Relaxed surfaces of HfO2 (Pca21)

Miller indices refer to the conventional cell with roughly a = 5.2 Å, b = 5.0 Å, c = 5.0 Å. A slab's termination, or an adsorbate's site, needn't be the most stable one. Unless it was free, the lattice is the bulk crystal's, which may come from another functional.

A (111) slab (32 Hf and 64 O atoms), relaxed in r2SCAN with the first 40 atoms held:
96
Lattice="7.2688 0 0 0.3058 12.4558 0 0 0 26.8004" pbc="T T F"
O 6.581 3.944 11.235
O 3.1 10.172 11.235
O 1.32 1.559 11.294
O 5.107 7.787 11.294
O 3.079 4.913 11.628
O 6.866 11.141 11.628
Hf 1.265 3.66 12.053
Hf 5.053 9.888 12.053
Hf 6.887 0.684 12.244
Hf 4.781 3.732 12.153
Hf 3.405 6.912 12.244
Hf 1.3 9.96 12.153
Hf 3.134 0.756 12.345
O 5.087 1.622 12.338
Hf 6.921 6.984 12.345
O 1.605 7.85 12.338
O 5.243 5.807 12.874
O 1.761 12.035 12.874
O 2.943 2.782 12.998
O 6.731 9.01 12.998
O 0.719 5.299 13.123
O 4.506 11.527 13.123
O 0.199 2.384 13.4
O 3.986 8.612 13.4
O 5.107 3.676 14.244
O 3.1 6.061 14.185
O 1.626 9.904 14.244
O 6.887 12.289 14.185
O 3.079 0.803 14.578
O 6.866 7.031 14.578
Hf 5.053 5.778 15.003
Hf 1.571 12.005 15.003
Hf 1.3 5.85 15.103
Hf 5.087 12.078 15.103
Hf 3.405 2.801 15.195
Hf 7.192 9.029 15.195
Hf 6.921 2.873 15.295
O 1.605 3.739 15.288
Hf 3.439 9.101 15.295
O 5.392 9.967 15.288
O 0.426 9.742 7.938
O 2.834 1.745 8.364
O 1.403 5.685 8.351
O 6.436 7.483 8.355
O 5.147 11.893 8.37
O 6.638 2.792 8.545
O 3.197 9.033 8.503
Hf 1.024 8.031 8.843
O 4.905 5.531 9.013
O 1.642 11.937 9.132
Hf 4.691 1.496 9.161
Hf 1.014 1.662 9.249
Hf 6.929 4.86 9.261
Hf 4.729 7.847 9.268
Hf 3.499 10.977 9.26
Hf 6.983 10.973 9.279
Hf 3.006 4.988 9.499
O 5.265 9.853 9.921
O 1.435 3.686 9.951
O 6.495 0.687 10.051
O 2.957 6.957 10.092
O 4.171 3.156 10.221
O 0.624 9.257 10.348
O 3.697 0.216 10.504
O 7.421 6.371 10.527
O 1.819 7.866 15.808
O 5.202 1.71 15.859
O 6.63 4.843 16.029
O 3.266 11.124 15.96
O 0.826 1.201 16.07
O 4.613 7.445 16.1
O 3.861 4.666 16.316
O 0.509 10.751 16.341
O 6.959 8.274 17.106
O 5.459 11.993 17.14
O 3.079 2.267 17.248
O 1.337 5.799 17.323
O 6.907 2.757 17.47
O 3.335 9.118 17.557
Hf 1.699 7.91 17.911
Hf 1.252 1.569 18.038
Hf 5.166 7.941 18.032
Hf 5.067 1.626 18.052
Hf 7.027 4.701 18.123
Hf 3.872 11.192 18.104
Hf 3.206 4.664 18.193
O 1.953 11.994 18.227
Hf 7.306 11.011 18.256
O 3.358 6.678 18.642
O 4.91 3.699 18.741
O 6.773 0.619 18.838
O 6.159 6.35 18.784
O 5.444 9.924 18.784
O 1.486 3.717 18.918
O 1.057 9.44 19.009
O 3.906 0.446 19.145

A (111) slab (16 Hf and 32 O atoms), relaxed in r2SCAN with the first 21 atoms held:
48
Lattice="7.1349 0 0 3.5468 6.3447 0 0 0 26.0158" pbc="T T F"
O 4.348 0.746 10.844
Hf 8.104 4.896 11.268
Hf 6.21 1.656 11.369
Hf 2.763 2.006 11.46
O 1.066 0.892 11.553
Hf 4.416 5.11 11.56
O 4.624 3.071 12.09
O 9.689 5.933 12.213
O 6.407 5.219 12.338
O 8.698 3.343 12.616
O 3.357 1.324 13.4
O 6.418 1.913 13.459
O 4.348 5.085 13.794
Hf 4.557 2.89 14.218
Hf 6.21 5.995 14.319
Hf 6.351 0 14.41
Hf 8.004 3.104 14.51
O 8.201 5.231 14.504
O 1.077 1.065 15.04
O 6.142 3.927 15.163
O 2.86 3.213 15.288
O 3.429 5.314 7.461
O 6.443 5.993 7.557
O 8.015 2.882 7.668
O 4.664 2.797 8.126
Hf 0.985 0.392 8.331
Hf 2.642 3.729 8.415
Hf 6.436 3.988 8.463
Hf 4.328 0.772 8.714
O 8.21 5.095 9.117
O 2.555 1.65 9.247
O 6.39 0.931 9.269
O 5.126 5.293 9.616
O 6.886 3.335 10.337
O 2.869 3.928 10.419
O 5.105 1.347 15.48
O 3.288 5.669 16.268
O 6.482 6.242 16.3
O 7.948 3.097 16.688
Hf 1.009 0.846 17.325
Hf 2.657 3.92 17.256
Hf 6.379 4.487 17.347
O 4.681 3.265 17.381
Hf 4.585 1.11 17.453
O 2.707 1.917 18.018
O 8.256 5.279 18.006
O 6.412 1.313 18.173
O 5.165 5.658 18.41
